Relaxed structures: I4mm Pb2ZrTiO6(100) [perovskite (110)] on Fd-3m ZnAl2O4(110)

1 cell of Pb2ZrTiO6(100) on 1 of ZnAl2O4(110), with [010] along [1-10]; the film is strained by +0.3% and −2.7% in the plane and +1.1% along its normal. The learned potential PET-MAD placed the film on the substrate, for up to three pairs of terminations. DFT then relaxed up to 6 Å on each side of the interface, with the rest of the substrate held and the rest of the film rigid, and the same atoms of each slab alone.

The interface (28 Al, 98 O, 14 Pb, 7 Ti, 14 Zn and 7 Zr atoms), relaxed in r2SCAN+rVV10:
168
Lattice="5.7 0 0 0 8.0611 0 0 0 53.76" pbc="T T F"
O 2.866 4.608 6.794
O 2.851 1.198 7.278
Al 2.853 3.015 7.325
Zn 2.852 5.989 8.103
O 1.37 7.19 8.548
Al 1.566 0.882 8.619
Al 4.135 0.881 8.624
O 1.526 2.832 8.551
O 4.173 2.827 8.559
O 4.332 7.191 8.551
Zn 5.697 3.913 8.684
O 0.002 0.923 9.61
Al 0.001 7.003 9.752
O 2.848 1.16 9.9
Al 2.848 3.041 10.019
O 2.85 4.896 10.056
O 0 5.151 10.058
Zn 0 1.968 11.322
Al 1.438 5.068 11.331
Al 4.261 5.068 11.33
O 1.243 6.94 11.336
O 4.456 6.94 11.336
O 1.558 3.135 11.364
O 4.139 3.135 11.364
Zn 2.85 7.971 11.402
O 2.85 4.924 12.601
O 0 5.153 12.601
Al 2.85 3.023 12.762
Al 0 7.053 12.762
O 0 0.893 12.924
O 2.85 1.122 12.924
Al 1.425 1.008 14.187
Al 4.275 1.008 14.187
O 1.587 2.908 14.187
O 4.113 2.908 14.187
Zn 0 4.03 14.187
Zn 2.85 6.046 14.187
O 1.263 7.168 14.187
O 4.437 7.168 14.187
O 0 0.893 15.45
O 2.85 1.122 15.45
Al 2.85 3.023 15.613
Al 0 7.053 15.613
O 2.85 4.924 15.774
O 0 5.153 15.774
Zn 2.85 0 17.038
Zn 0 2.015 17.038
O 1.587 3.137 17.038
O 4.113 3.137 17.038
Al 1.425 5.038 17.038
Al 4.275 5.038 17.038
O 1.263 6.939 17.038
O 4.437 6.939 17.038
O 2.85 4.924 18.3
O 0 5.153 18.3
Al 2.85 3.023 18.462
Al 0 7.053 18.462
O 0 0.893 18.624
O 2.85 1.122 18.624
Al 1.425 1.008 19.887
Al 4.275 1.008 19.887
O 1.587 2.908 19.887
O 4.113 2.908 19.887
Zn 0 4.03 19.887
Zn 2.85 6.046 19.887
O 1.263 7.168 19.887
O 4.437 7.168 19.887
O 0 0.893 21.151
O 2.85 1.122 21.151
Al 2.85 3.023 21.312
Al 0 7.053 21.312
O 2.85 4.924 21.474
O 0 5.153 21.474
Zn 5.699 2.005 22.734
O 1.579 3.135 22.727
O 4.122 3.135 22.715
Al 4.277 5.048 22.732
Al 1.427 5.051 22.735
O 1.261 6.943 22.747
O 4.436 6.94 22.738
Zn 2.849 0.001 22.756
O 2.853 4.908 23.993
O 0.008 5.156 24.018
Al 2.855 3.006 24.102
Al 5.692 7.055 24.219
O 0 0.906 24.331
O 2.84 1.14 24.349
O 4.142 2.925 25.505
Zn 2.904 6.073 25.541
Al 1.377 1.034 25.592
Al 4.297 0.961 25.601
O 1.56 2.918 25.574
Zn 0.002 4.134 25.634
O 1.337 7.221 25.561
O 4.417 7.194 25.558
Al 2.931 3.087 26.794
O 5.643 1.127 26.924
O 2.823 1.169 26.929
O 2.529 4.829 27.081
O 5.309 4.896 27.395
Pb 0.593 7.03 27.737
O 3.693 2.949 28.46
Pb 0.425 3.002 28.6
O 3.853 7.183 28.604
Zr 3.676 5.198 28.706
Ti 3.567 0.954 28.796
O 2.2 0.945 29.932
O 4.974 1.168 30.02
O 5.083 4.725 30.179
O 2.239 4.948 30.199
Ti 0.851 5.059 31.444
Zr 0.811 1.02 31.475
O 0.592 6.919 31.513
Pb 3.772 3.235 31.558
O 0.75 2.999 31.651
Pb 3.816 7.124 31.765
O 4.985 4.909 32.875
O 2.219 0.809 32.991
O 4.99 0.806 32.991
O 2.063 4.94 32.974
Ti 3.604 1.054 34.384
O 3.607 2.857 34.388
Pb 0.751 3.303 34.384
Zr 3.604 5.088 34.384
O 3.604 7.027 34.386
Pb 0.752 7.339 34.383
O 2.22 0.805 35.781
O 4.991 0.805 35.779
O 2.14 4.836 35.864
O 5.069 4.839 35.863
Zr 0.753 1.057 37.256
O 0.754 2.997 37.258
Pb 3.602 3.308 37.256
Ti 0.754 5.084 37.256
O 0.757 6.888 37.26
Pb 3.601 7.333 37.257
O 2.219 0.809 38.735
O 4.99 0.806 38.736
O 2.141 4.835 38.651
O 5.07 4.836 38.653
Ti 3.604 1.054 40.129
O 3.607 2.857 40.133
Pb 0.751 3.303 40.129
Zr 3.604 5.088 40.129
O 3.604 7.027 40.131
Pb 0.752 7.339 40.128
O 2.22 0.805 41.525
O 4.991 0.805 41.523
O 2.14 4.836 41.608
O 5.069 4.839 41.608
Pb 3.54 7.223 42.832
Pb 3.764 3.271 42.954
O 0.861 6.9 42.985
Zr 0.731 1.018 43.053
O 0.645 3.002 43.077
Ti 0.854 5.06 43.093
O 2.474 0.881 44.207
O 4.92 5.015 44.223
O 2.038 4.909 44.548
O 5.286 0.818 44.745
Ti 3.375 0.984 45.783
O 3.807 2.87 45.907
Zr 3.861 5.059 45.873
Pb 0.663 3.026 45.953
O 3.723 7.096 46.043
Pb 0.727 7.164 46.001
O 1.976 0.978 46.871
O 5.449 4.938 46.976

The strained slab of I4mm Pb2ZrTiO6(100) [perovskite (110)] alone (42 O, 14 Pb, 7 Ti and 7 Zr atoms), relaxed in r2SCAN+rVV10:
70
Lattice="5.7 0 0 0 8.0611 0 0 0 33.6" pbc="T T F"
O 1.752 5.001 7.135
O 5.147 1.027 7.153
Pb 0.624 7.154 8.016
Pb 0.815 3.038 8.105
O 3.664 7.065 8.101
O 3.365 2.894 8.2
Zr 3.352 5.053 8.214
Ti 3.789 0.999 8.28
O 1.886 0.784 9.243
O 5.24 4.864 9.44
O 4.718 0.953 9.844
O 2.355 5.053 9.912
O 0.871 3.001 10.912
Ti 0.685 5.045 10.946
Zr 0.796 1.008 10.976
O 0.593 6.905 11.001
Pb 3.503 3.228 11.082
Pb 3.706 7.196 11.169
O 4.975 4.835 12.317
O 2.219 0.811 12.499
O 4.989 0.808 12.499
O 2.032 4.844 12.53
Ti 3.603 1.056 13.892
O 3.607 2.86 13.896
Pb 0.75 3.305 13.893
Zr 3.603 5.09 13.892
O 3.604 7.03 13.895
Pb 0.751 7.341 13.892
O 2.219 0.808 15.289
O 4.99 0.807 15.287
O 2.139 4.839 15.372
O 5.069 4.842 15.371
Zr 0.753 1.06 16.765
O 0.754 3 16.767
Pb 3.601 3.311 16.764
Ti 0.753 5.087 16.765
O 0.757 6.89 16.768
Pb 3.6 7.336 16.765
O 2.219 0.811 18.244
O 4.989 0.808 18.244
O 2.14 4.838 18.159
O 5.069 4.839 18.161
Ti 3.603 1.056 19.637
O 3.607 2.86 19.641
Pb 0.75 3.305 19.637
Zr 3.603 5.09 19.637
O 3.604 7.03 19.639
Pb 0.751 7.341 19.637
O 2.219 0.808 21.034
O 4.99 0.807 21.032
O 2.139 4.839 21.117
O 5.069 4.842 21.116
Pb 3.539 7.226 22.34
Pb 3.763 3.274 22.462
O 0.86 6.903 22.494
Zr 0.73 1.021 22.562
O 0.644 3.005 22.586
Ti 0.853 5.062 22.601
O 2.473 0.883 23.715
O 4.919 5.018 23.731
O 2.038 4.911 24.057
O 5.285 0.821 24.254
Ti 3.374 0.987 25.291
O 3.806 2.873 25.415
Zr 3.86 5.062 25.381
Pb 0.663 3.029 25.462
Pb 0.726 7.167 25.509
O 3.722 7.099 25.551
O 1.975 0.98 26.38
O 5.448 4.94 26.484
